Relaxed surfaces of Y4AuTe3 (Cmmm)

Miller indices refer to the conventional cell with roughly a = 8.9 Å, b = 12.3 Å, c = 4.2 Å. A slab's termination, or an adsorbate's site, needn't be the most stable one. Unless it was free, the lattice is the bulk crystal's, which may come from another functional.

A (010) slab (3 Au, 9 Te and 12 Y atoms), relaxed in r2SCAN+rVV10 with the first 8 atoms held:
24
Lattice="4.1863 0 0 0 8.8767 0 0 0 30.7713" pbc="T T F"
Y 2.093 4.438 13.776
Te 0 2.219 13.932
Te 0 6.658 13.932
Y 2.093 0 14.087
Au 2.093 0 16.995
Y 0 2.009 16.995
Te 2.093 4.438 16.995
Y 0 6.868 16.995
Te 0 2.178 7.532
Te 0 6.698 7.532
Y 2.093 0 8.042
Y 2.093 4.438 8.144
Y 0 2.428 10.827
Y 0 6.448 10.827
Au 2.093 4.438 10.902
Te 2.093 0 10.98
Y 2.093 0 19.943
Te 0 2.215 20.051
Te 0 6.662 20.051
Y 2.093 4.438 20.174
Au 2.093 4.438 23.015
Y 0 2.431 23.06
Y 0 6.445 23.06
Te 2.093 0 23.156

A (201) slab (4 Au, 12 Te and 16 Y atoms), relaxed in r2SCAN+rVV10:
32
Lattice="8.6463 0 0 -0.0359 8.6462 0 0 0 24.7249" pbc="T T F"
Te 5.37 1.022 7.498
Te 1 5.374 7.498
Te 1.007 1.012 7.719
Au 5.34 5.362 7.895
Y 7.437 3.275 7.963
Y 7.382 7.413 7.966
Y 3.244 7.45 7.963
Y 3.261 3.275 8.099
Y 5.348 1.252 10.74
Y 5.306 5.328 10.682
Y 1.23 5.353 10.74
Y 1.25 1.255 10.936
Au 3.28 3.293 10.88
Te 7.622 3.304 10.925
Te 3.272 7.636 10.925
Te 7.603 7.635 10.915
Au 1.277 1.282 13.845
Te 5.581 1.272 13.8
Y 3.307 3.321 13.788
Te 1.249 5.586 13.8
Te 5.564 5.587 13.81
Y 7.855 3.323 13.985
Y 3.291 7.868 13.985
Y 7.861 7.894 14.043
Y 1.296 1.301 16.625
Y 5.766 1.301 16.762
Y 1.277 5.772 16.762
Y 5.785 5.809 16.759
Au 7.827 7.86 16.83
Te 3.549 3.564 17.006
Te 7.833 3.553 17.227
Te 3.521 7.847 17.227
